Relaxed surfaces of MgC12Si12 (P3m1)

Miller indices refer to the conventional cell with roughly a = 3.1 Å, c = 32.1 Å. A slab's termination, or an adsorbate's site, needn't be the most stable one. Unless it was free, the lattice is the bulk crystal's, which may come from another functional.

A (0001) slab (24 C, 2 Mg and 24 Si atoms), relaxed in r2SCAN with the first 38 atoms held:
50
Lattice="3.075 0 0 0 5.326 0 0 0 46.4389" pbc="T T F"
Si 0 1.775 11.81
Si 1.537 4.438 11.81
C 0 0 12.447
C 1.537 2.663 12.447
Si 0 0 14.343
Si 1.537 2.663 14.343
C 0 1.775 14.974
C 1.537 4.438 14.974
Si 0 1.775 16.862
Si 1.537 4.438 16.862
C 1.537 0.888 17.49
C 0 3.551 17.49
Si 1.537 0.888 19.378
Si 0 3.551 19.378
C 0 0 20.003
C 1.537 2.663 20.003
Si 0 0 21.897
Si 1.537 2.663 21.897
C 1.537 0.888 22.529
C 0 3.551 22.529
Si 1.537 0.888 24.417
Si 0 3.551 24.417
C 0 1.775 25.042
C 1.537 4.438 25.042
Si 0 1.775 26.936
Si 1.537 4.438 26.936
C 1.537 0.888 27.568
C 0 3.551 27.568
Si 1.537 0.888 29.456
Si 0 3.551 29.456
C 0 0 30.083
C 1.537 2.663 30.083
Si 0 0 31.971
Si 1.537 2.663 31.971
C 0 1.775 32.599
C 1.537 4.438 32.599
Si 0 1.775 34.487
Si 1.537 4.438 34.487
Mg 0 5.231 7.417
C 1.537 0.838 8.788
C 0 3.574 8.871
Si 0 1.8 9.36
Si 1.537 4.395 9.482
C 1.537 0.891 35.137
C 0 3.548 35.069
Si 0 3.6 36.945
Si 1.537 0.845 37.073
C 1.537 4.41 37.595
C 0 1.815 37.668
Mg 1.537 2.739 38.945

A (11-20) slab (84 C, 7 Mg and 84 Si atoms), relaxed in r2SCAN:
175
Lattice="5.326 0 0 0 32.1189 0 0 0 23.5449" pbc="T T F"
C 1.793 7.85 7.136
C 3.544 15.409 7.124
C 3.505 20.457 7.136
Mg 0.008 32.066 7.121
C 3.71 1.454 7.21
C 0.077 5.34 7.191
C 3.562 10.352 7.154
C 5.293 12.912 7.217
C 1.781 17.955 7.215
C 5.267 22.96 7.165
C 1.701 25.465 7.157
C 3.421 28.044 7.211
C 1.681 30.694 7.241
Si 2.187 2.286 7.312
Si 1.677 4.598 7.313
Si 0.219 7.082 7.398
Si 1.983 9.591 7.388
Si 3.728 12.101 7.377
Si 5.121 14.649 7.404
Si 3.353 17.151 7.359
Si 1.93 19.693 7.4
Si 3.689 22.198 7.384
Si 0.125 24.704 7.406
Si 1.867 27.213 7.387
Si 3.194 29.787 7.404
C 1.013 1.716 8.64
Si 4.533 2.298 8.634
Si 2.679 7.189 8.626
Si 4.465 9.706 8.63
Si 2.66 14.753 8.62
Si 4.392 19.79 8.621
Si 0.844 22.306 8.635
Si 2.611 24.825 8.636
Si 0.824 29.877 8.645
Mg 2.695 32.115 8.61
Si 4.488 4.64 8.661
C 2.716 5.284 8.669
C 4.444 7.819 8.678
C 0.895 10.354 8.669
Si 0.903 12.238 8.655
C 2.657 12.864 8.672
C 0.895 15.394 8.68
Si 0.855 17.28 8.655
C 4.42 17.902 8.669
C 0.828 20.426 8.683
C 2.602 22.947 8.674
C 4.361 25.482 8.671
Si 4.369 27.369 8.651
C 0.799 27.98 8.681
C 4.379 30.541 8.69
C 3.673 1.628 10.233
C 0.038 5.294 10.23
Si 0.034 7.185 10.245
C 1.812 7.813 10.222
Si 1.811 9.704 10.24
C 3.589 10.325 10.222
Si 3.576 12.218 10.242
C 0.023 12.844 10.235
Si 5.318 14.741 10.243
C 3.533 15.364 10.221
Si 3.512 17.258 10.24
C 1.733 17.882 10.235
Si 1.738 19.78 10.243
C 3.517 20.403 10.223
Si 3.514 22.297 10.241
C 5.29 22.923 10.225
Si 5.281 24.817 10.242
C 1.732 25.438 10.226
Si 1.717 27.329 10.243
C 3.492 27.957 10.238
Si 3.473 29.85 10.244
C 1.702 30.524 10.249
Mg 5.323 32.094 10.235
Si 1.911 2.29 10.257
Si 1.814 4.657 10.261
C 0.983 1.596 11.772
Si 4.538 2.292 11.772
Si 4.492 4.655 11.772
C 2.718 5.32 11.772
Si 2.692 7.202 11.772
C 4.466 7.828 11.772
Si 4.463 9.714 11.772
C 0.913 10.336 11.772
Si 0.901 12.228 11.772
C 2.675 12.846 11.772
Si 2.664 14.747 11.772
C 0.883 15.375 11.772
Si 0.862 17.267 11.772
C 4.409 17.885 11.772
Si 4.392 19.785 11.772
C 0.841 20.416 11.772
Si 0.837 22.308 11.772
C 2.615 22.928 11.772
Si 2.605 24.82 11.772
C 4.38 25.447 11.772
Si 4.369 27.339 11.772
C 0.818 27.952 11.772
Si 0.834 29.846 11.772
C 4.385 30.533 11.772
Mg 2.663 32.094 11.772
C 3.673 1.628 13.312
Si 1.911 2.29 13.288
Si 1.814 4.657 13.284
C 0.038 5.294 13.315
Si 0.034 7.185 13.3
C 1.812 7.813 13.323
Si 1.811 9.704 13.305
C 3.589 10.325 13.322
Si 3.576 12.218 13.303
C 0.023 12.844 13.31
Si 5.318 14.741 13.302
C 3.533 15.364 13.324
Si 3.512 17.258 13.305
C 1.733 17.882 13.31
Si 1.738 19.78 13.302
C 3.517 20.403 13.322
Si 3.514 22.297 13.303
C 5.29 22.923 13.32
Si 5.281 24.817 13.303
C 1.732 25.438 13.319
Si 1.717 27.329 13.302
C 3.492 27.957 13.307
Si 3.473 29.85 13.3
C 1.702 30.524 13.296
Mg 5.323 32.094 13.31
C 1.013 1.716 14.905
Si 4.533 2.298 14.911
Si 4.488 4.64 14.883
C 2.716 5.284 14.876
Si 2.679 7.189 14.918
C 4.444 7.819 14.867
Si 4.465 9.706 14.915
C 0.895 10.354 14.876
Si 0.903 12.238 14.89
C 2.657 12.864 14.873
Si 2.66 14.753 14.925
C 0.895 15.394 14.865
Si 0.855 17.28 14.89
C 4.42 17.902 14.876
Si 4.392 19.79 14.924
C 0.828 20.426 14.862
Si 0.844 22.306 14.91
C 2.602 22.947 14.871
Si 2.611 24.825 14.909
C 4.361 25.482 14.874
Si 4.369 27.369 14.894
C 0.799 27.98 14.864
Si 0.824 29.877 14.9
C 4.379 30.541 14.855
Mg 2.695 32.115 14.935
Si 0.219 7.082 16.147
Si 5.121 14.649 16.141
Si 1.93 19.693 16.145
Si 0.125 24.704 16.139
Si 3.194 29.787 16.141
Si 2.187 2.286 16.233
Si 1.677 4.598 16.232
Si 1.983 9.591 16.157
Si 3.728 12.101 16.168
Si 3.353 17.151 16.186
Si 3.689 22.198 16.161
Si 1.867 27.213 16.158
C 3.71 1.454 16.335
C 5.293 12.912 16.328
C 1.781 17.955 16.33
C 3.421 28.044 16.334
C 1.681 30.694 16.304
C 0.077 5.34 16.354
C 1.793 7.85 16.408
C 3.562 10.352 16.391
C 3.544 15.409 16.421
C 3.505 20.457 16.409
C 5.267 22.96 16.38
C 1.701 25.465 16.388
Mg 0.008 32.066 16.424

A (0001) slab (12 C, 1 Mg and 12 Si atoms), relaxed in r2SCAN with the first 17 atoms held:
25
Lattice="3.075 0 0 -1.5375 2.663 0 0 0 44.8595" pbc="T T F"
Si 0 0 12.763
C 0 1.775 13.394
Si 0 1.775 15.283
C 1.537 0.888 15.91
Si 1.537 0.888 17.798
C 0 0 18.424
Si 0 0 20.317
C 1.537 0.888 20.95
Si 1.537 0.888 22.837
C 0 1.775 23.463
Si 0 1.775 25.356
C 1.537 0.888 25.988
Si 1.537 0.888 27.876
C 0 0 28.503
Si 0 0 30.392
C 0 1.775 31.02
Si 0 1.775 32.908
C 1.537 0.888 7.603
Si 0 1.775 7.818
Si 0 1.775 10.251
C 0 0 10.858
C 1.537 0.888 33.531
Si 1.537 0.888 35.425
C 0 1.775 36.087
Mg 0 0 37.783

A (10-10) slab (48 C, 4 Mg and 48 Si atoms), relaxed in r2SCAN with the first 41 atoms held:
100
Lattice="3.075 0 0 0 32.1189 0 0 0 26.7473" pbc="T T F"
C 1.537 1.581 11.598
C 1.537 10.331 11.598
Si 1.537 12.22 11.598
C 1.537 15.371 11.598
Si 1.537 17.259 11.598
C 1.537 20.41 11.598
Si 1.537 22.298 11.598
C 1.537 27.954 11.598
Si 1.537 29.846 11.598
Mg 0 0.002 12.486
C 0 5.289 12.486
Si 0 7.185 12.486
C 0 12.845 12.486
Si 0 14.739 12.486
C 0 22.925 12.486
Si 0 24.813 12.486
Si 1.537 2.277 13.374
Si 1.537 4.652 13.374
C 1.537 7.816 13.374
Si 1.537 9.704 13.374
C 1.537 17.884 13.374
Si 1.537 19.778 13.374
C 1.537 25.441 13.374
Si 1.537 27.329 13.374
C 1.537 30.525 13.374
C 0 1.581 14.261
C 0 10.331 14.261
Si 0 12.22 14.261
C 0 15.371 14.261
Si 0 17.259 14.261
C 0 20.41 14.261
Si 0 22.298 14.261
C 0 27.954 14.261
Si 0 29.846 14.261
Mg 1.537 0.002 15.149
C 1.537 5.289 15.149
Si 1.537 7.185 15.149
C 1.537 12.845 15.149
Si 1.537 14.739 15.149
C 1.537 22.925 15.149
Si 1.537 24.813 15.149
C 0 5.324 7.217
Si 0 7.048 7.369
Si 1.537 4.675 7.935
C 1.537 7.878 7.943
Si 1.537 9.789 7.92
C 1.537 17.901 8.173
Si 1.537 19.607 8.24
Si 1.537 2.318 8.313
Si 0 17.144 8.818
C 0 20.445 8.833
C 0 1.551 8.928
C 0 10.39 8.864
C 0 15.326 8.982
Si 0 12.221 9.11
Si 0 22.233 9.157
Si 1.537 24.913 9.595
C 1.537 5.238 9.799
Si 1.537 7.151 9.801
C 1.537 12.872 9.816
Si 1.537 14.783 9.759
C 1.537 22.962 9.764
Mg 1.537 31.828 9.837
C 0 7.817 10.65
C 0 25.453 10.643
Si 0 4.626 10.709
Si 0 9.713 10.696
C 0 17.863 10.71
Si 0 19.714 10.746
Si 0 2.247 10.76
C 0 30.528 10.792
Si 0 27.212 10.99
Si 0 4.578 15.899
C 0 7.77 15.909
C 0 17.93 16.026
C 0 25.462 15.988
C 0 30.495 16.032
Si 0 9.596 16.137
Si 0 19.834 16.095
Si 0 27.332 16.068
Si 0 2.132 16.165
C 1.537 10.366 16.761
Si 1.537 17.367 16.816
C 1.537 1.46 16.89
C 1.537 20.379 16.875
C 1.537 27.953 16.924
Si 1.537 29.861 16.914
Si 1.537 12.185 16.994
C 1.537 15.516 17.064
Si 1.537 22.223 17.057
Si 0 14.647 17.623
C 0 12.93 17.662
C 0 22.992 17.668
Si 0 24.817 17.83
Mg 0 0.168 17.917
C 1.537 25.574 18.487
C 1.537 30.639 18.702
Si 1.537 27.38 18.862
Si 0 29.806 19.296
C 0 28.085 19.521

A (11-21) slab (84 C, 7 Mg and 84 Si atoms), relaxed in r2SCAN with the first 66 atoms held:
175
Lattice="5.326 0 0 2.663 32.1557 0 0 0 24.9946" pbc="T T F"
Si 2.663 6.956 10.499
C 4.438 7.586 10.53
Si 4.438 9.472 10.62
C 0.888 10.099 10.65
Si 6.214 11.985 10.74
C 2.663 12.61 10.77
Si 2.663 14.501 10.861
C 6.214 15.133 10.891
Si 6.214 17.018 10.981
C 4.438 17.643 11.011
Si 4.438 19.535 11.101
C 6.214 20.166 11.132
Si 6.214 22.052 11.222
C 2.663 22.678 11.252
Si 2.663 24.564 11.342
C 4.438 25.192 11.372
Si 4.438 27.078 11.463
C 6.214 27.701 11.492
Si 6.214 29.591 11.583
C 4.438 30.27 11.615
Mg 2.663 31.864 11.692
C 3.551 1.286 11.767
Si 1.775 1.98 11.8
Si 1.775 4.353 11.914
C 5.326 4.988 11.944
Si 5.326 6.882 12.035
C 1.775 7.513 12.065
Si 1.775 9.399 12.156
C 3.551 10.026 12.186
Si 3.551 11.912 12.276
C 5.326 12.537 12.306
Si 5.326 14.428 12.396
C 3.551 15.06 12.427
Si 3.551 16.945 12.517
C 1.775 17.57 12.547
Si 1.775 19.461 12.637
C 3.551 20.092 12.667
Si 3.551 21.978 12.758
C 5.326 22.605 12.788
Si 5.326 24.491 12.878
C 7.101 25.118 12.908
Si 7.101 27.004 12.998
C 3.551 27.628 13.028
Si 3.551 29.517 13.119
C 7.101 30.196 13.151
Mg 5.326 31.79 13.227
C 0.888 1.212 13.303
Si 4.438 1.906 13.336
Si 4.438 4.279 13.45
C 2.663 4.915 13.48
Si 2.663 6.809 13.571
C 4.438 7.439 13.601
Si 4.438 9.325 13.691
C 0.888 9.952 13.721
Si 6.214 11.838 13.812
C 2.663 12.463 13.841
Si 2.663 14.354 13.932
C 6.214 14.986 13.962
Si 6.214 16.871 14.053
C 4.438 17.496 14.082
Si 4.438 19.388 14.173
C 6.214 20.019 14.203
Si 6.214 21.905 14.293
C 2.663 22.531 14.323
Si 2.663 24.417 14.414
C 4.438 25.045 14.444
C 0.824 1.509 7.208
Si 4.589 2.196 7.402
C 2.644 5.295 7.361
C 4.409 7.774 7.442
Si 4.214 4.501 7.463
C 0.867 10.272 7.574
Si 2.823 7.015 7.66
Si 4.612 9.499 7.77
C 2.617 12.82 7.759
C 6.218 15.324 7.791
Si 1.047 12.006 7.877
Si 2.466 14.547 8.028
C 4.472 17.865 7.998
C 6.201 20.364 8.041
Si 6.042 17.054 8.105
C 2.644 22.859 8.186
Si 4.624 19.591 8.264
C 4.413 25.36 8.299
Si 6.389 22.091 8.367
Mg 2.902 31.897 8.374
Si 2.835 24.589 8.507
C 6.166 27.906 8.468
Si 1.751 2.091 8.629
Si 4.597 27.095 8.608
C 4.467 30.522 8.644
C 3.533 1.566 8.729
Si 1.744 4.487 8.78
C 5.3 5.118 8.833
Si 5.974 29.64 8.764
Si 5.295 7.033 8.894
C 1.733 7.674 8.984
Si 1.762 9.559 9.028
C 3.525 10.199 9.089
Si 3.547 12.081 9.166
C 5.304 12.709 9.209
Si 5.334 14.598 9.256
C 3.57 15.233 9.337
Si 3.549 17.119 9.405
C 1.789 17.741 9.448
Si 1.761 19.629 9.497
C 3.524 20.26 9.583
Si 3.543 22.139 9.63
C 5.302 22.776 9.694
Si 5.318 24.653 9.751
C 7.074 25.298 9.814
Si 7.098 27.18 9.884
C 3.526 27.8 9.937
Si 3.568 29.7 10.007
C 7.124 30.369 10.058
Mg 5.363 31.975 10.065
C 0.906 1.426 10.243
Si 4.474 2.055 10.289
Si 4.41 4.413 10.404
C 2.634 5.051 10.391
Si 4.445 26.935 14.524
C 6.223 27.559 14.564
Si 6.19 29.453 14.638
C 4.429 30.114 14.662
Mg 2.683 31.676 14.725
C 3.536 1.181 14.845
Si 1.764 1.831 14.901
Si 1.775 4.185 15.02
C 5.337 4.837 15.059
Si 5.305 6.737 15.18
C 1.745 7.372 15.157
Si 1.766 9.255 15.288
C 3.527 9.903 15.285
Si 3.547 11.783 15.388
C 5.304 12.413 15.405
Si 5.334 14.298 15.538
C 3.57 14.938 15.519
Si 3.549 16.822 15.631
C 1.79 17.446 15.648
Si 1.762 19.331 15.779
C 3.526 19.968 15.755
Si 3.545 21.844 15.887
C 5.305 22.486 15.885
Si 5.32 24.361 16.007
C 7.075 25.015 16.011
Si 7.094 26.899 16.119
C 3.525 27.518 16.124
C 0.879 0.942 16.246
Si 3.566 29.409 16.233
C 7.11 30.096 16.239
Si 4.272 4.018 16.327
Mg 5.308 31.73 16.315
Si 4.559 1.66 16.389
Si 2.849 6.568 16.395
C 2.703 4.817 16.51
Si 4.612 9.079 16.531
C 4.419 7.33 16.699
Si 1.047 11.585 16.662
C 0.867 9.83 16.799
Si 2.466 14.13 16.756
C 2.616 12.385 16.859
Si 6.044 16.633 16.918
Si 4.626 19.177 17.002
C 6.218 14.882 17.066
C 4.474 17.432 17.102
Si 6.392 21.677 17.138
Si 2.838 24.18 17.239
C 6.203 19.926 17.299
C 2.647 22.427 17.392
Si 4.596 26.69 17.377
C 4.416 24.933 17.52
Si 5.959 29.272 17.467
C 6.15 27.516 17.588
C 4.455 30.172 17.671
Mg 2.912 31.583 17.706
